Relaxed surfaces of BaTaS3 (P63/mmc)

Miller indices refer to the conventional cell with roughly a = 6.8 Å, c = 5.7 Å. A slab's termination, or an adsorbate's site, needn't be the most stable one. Unless it was free, the lattice is the bulk crystal's, which may come from another functional.

A (10-10) slab (6 Ba, 18 S and 6 Ta atoms), relaxed in r2SCAN:
30
Lattice="5.7005 0 0 0 6.9239 0 0 0 31.8583" pbc="T T F"
S 4.275 3.462 7.88
Ba 4.275 0 8.414
S 1.425 1.655 8.908
S 1.425 5.269 8.908
Ta 0.042 3.462 9.857
Ta 2.809 3.462 9.857
S 4.275 1.744 10.973
S 4.275 5.18 10.973
S 1.425 3.462 11.927
Ba 1.425 0 11.994
S 4.275 0 13.898
Ba 4.275 3.462 13.897
S 1.425 1.763 14.913
S 1.425 5.161 14.913
Ta 0 0 15.929
Ta 2.85 0 15.929
S 4.275 1.763 16.945
S 4.275 5.161 16.945
S 1.425 0 17.96
Ba 1.425 3.462 17.961
Ba 4.275 0 19.865
S 4.275 3.462 19.931
S 1.425 1.744 20.885
S 1.425 5.18 20.885
Ta 2.892 3.462 22.002
Ta 5.659 3.462 22.002
S 4.275 1.655 22.95
S 4.275 5.269 22.95
Ba 1.425 0 23.445
S 1.425 3.462 23.979

A (21-30) slab (10 Ba, 30 S and 10 Ta atoms), relaxed in r2SCAN:
50
Lattice="5.7005 0 0 0 18.3189 0 0 0 28.7073" pbc="T T F"
S 4.275 13.934 7.95
S 1.425 11.609 8.424
S 1.425 15.091 9.417
Ba 4.275 16.781 9.47
Ta 0.002 13.087 9.707
Ta 2.848 13.087 9.707
S 4.275 2.039 10.128
S 4.275 11.12 10.254
S 1.425 18.288 10.45
Ba 1.425 9.605 10.911
S 4.275 14.358 11.401
S 1.425 3.364 11.776
Ba 4.275 5.011 11.755
S 1.425 12.58 11.766
Ta 0.041 1.315 11.964
Ta 2.809 1.315 11.964
S 4.275 8.433 12.374
S 4.275 17.663 12.456
S 1.425 6.629 12.693
Ba 1.425 15.659 12.892
Ba 4.275 11.997 13.531
S 4.275 2.549 13.606
S 1.425 0.603 13.917
S 1.425 9.886 13.99
Ta 0 7.851 14.354
Ta 2.85 7.851 14.354
S 4.275 5.816 14.717
S 4.275 15.098 14.79
S 1.425 13.152 15.101
Ba 1.425 3.705 15.177
Ba 4.275 0.043 15.815
S 4.275 9.073 16.014
S 1.425 7.269 16.333
S 1.425 16.358 16.252
Ta 2.892 14.387 16.743
Ta 5.659 14.387 16.743
S 4.275 3.121 16.941
S 4.275 12.338 16.931
Ba 1.425 10.691 16.953
S 1.425 1.344 17.306
Ba 4.275 6.097 17.796
S 4.275 15.733 18.258
S 1.425 4.582 18.454
S 1.425 13.663 18.58
Ta 2.852 2.614 19.001
Ta 5.699 2.614 19.001
Ba 1.425 17.24 19.237
S 4.275 0.61 19.29
S 4.275 4.093 20.283
S 1.425 1.768 20.758

A (11-20) slab (6 Ba, 18 S and 6 Ta atoms), relaxed in r2SCAN:
30
Lattice="5.7005 0 0 0 11.9925 0 0 0 26.2449" pbc="T T F"
S 1.425 4.808 7.964
S 4.275 7.185 7.964
Ta 0 5.996 9.512
Ta 2.85 5.996 9.512
S 4.275 3.964 9.666
S 1.425 8.029 9.666
Ba 1.425 2.347 10.038
Ba 4.275 9.645 10.038
S 4.275 0.931 11.284
S 1.425 11.062 11.284
S 1.425 5.088 11.426
S 4.275 6.904 11.426
Ta 0 0 13.122
Ta 2.85 0 13.122
S 1.425 2.062 13.122
Ba 4.275 4.183 13.122
Ba 1.425 7.81 13.122
S 4.275 9.931 13.122
S 1.425 5.088 14.819
S 4.275 6.904 14.819
S 4.275 0.931 14.961
S 1.425 11.062 14.961
Ba 1.425 2.347 16.207
Ba 4.275 9.645 16.207
S 4.275 3.964 16.579
S 1.425 8.029 16.579
Ta 0 5.996 16.733
Ta 2.85 5.996 16.733
S 1.425 4.808 18.281
S 4.275 7.185 18.281

A (30-31) slab (12 Ba, 36 S and 12 Ta atoms), relaxed in r2SCAN with the first 21 atoms held:
60
Lattice="6.9239 0 0 3.4619 18.1223 0 0 0 28.1245" pbc="T T F"
Ta 3.462 8.775 12.176
Ba 6.924 4.079 12.648
S 3.462 4.068 12.68
S 1.701 7.094 12.664
S 5.222 7.094 12.664
Ta 3.462 11.465 13.119
Ba 3.462 0.728 13.591
S 6.924 0.739 13.559
S 5.222 15.835 13.575
S 8.625 15.835 13.575
Ta 3.462 14.154 14.062
Ba 6.924 9.458 14.534
S 5.222 12.473 14.55
S 8.625 12.473 14.55
S 3.462 9.447 14.566
Ta 3.462 16.844 15.005
S 6.924 6.119 15.445
S 1.761 3.093 15.461
S 5.163 3.093 15.461
Ba 3.462 6.107 15.477
Ta 6.924 1.411 15.948
S 3.487 2.631 7.888
S 5.146 17.526 8.029
S 8.696 17.507 8.034
Ba 6.926 2.581 8.406
S 6.907 13.896 8.538
Ta 6.915 16.142 8.622
Ta 3.459 0.722 9.344
S 1.667 5.001 9.817
S 5.272 5.004 9.836
S 3.465 8.086 9.787
Ba 6.921 8.009 10.224
Ta 3.465 3.374 10.268
S 1.713 1.62 10.818
S 5.214 1.611 10.816
S 6.916 16.663 10.86
Ba 3.458 16.859 10.984
Ta 3.46 6.107 11.183
S 5.243 10.443 11.715
S 8.602 10.442 11.71
Ba 6.923 13.317 11.737
S 3.458 13.517 11.66
Ba 6.919 14.811 16.128
S 5.246 17.854 16.41
S 8.607 17.856 16.422
S 3.459 14.797 16.475
Ta 6.935 4.139 16.953
S 5.157 8.475 17.125
Ba 3.338 11.454 17.141
S 8.58 8.675 17.351
S 7.085 11.73 17.797
Ba 3.46 2.188 17.877
Ta 6.927 6.898 17.855
S 6.947 2.118 18.327
S 1.815 5.185 18.265
S 5.202 5.195 18.385
Ta 6.434 9.654 18.699
Ba 3.374 7.531 19.698
S 4.634 10.368 19.941
S 7.079 7.817 20.169
